Relaxed crystal structures

Ca2GdO3 (P-3m1), relaxed in HSE06:
{"group": "P-3m1", "cell": {"a": 3.386, "c": 8.454}, "sites": [["Ca", "2d", "1/3", "2/3", 0.337], ["Gd", "1a", 0, 0, 0], ["O", "1b", 0, 0, 0.5], ["O", "2d", "1/3", "2/3", 0.8274]]}
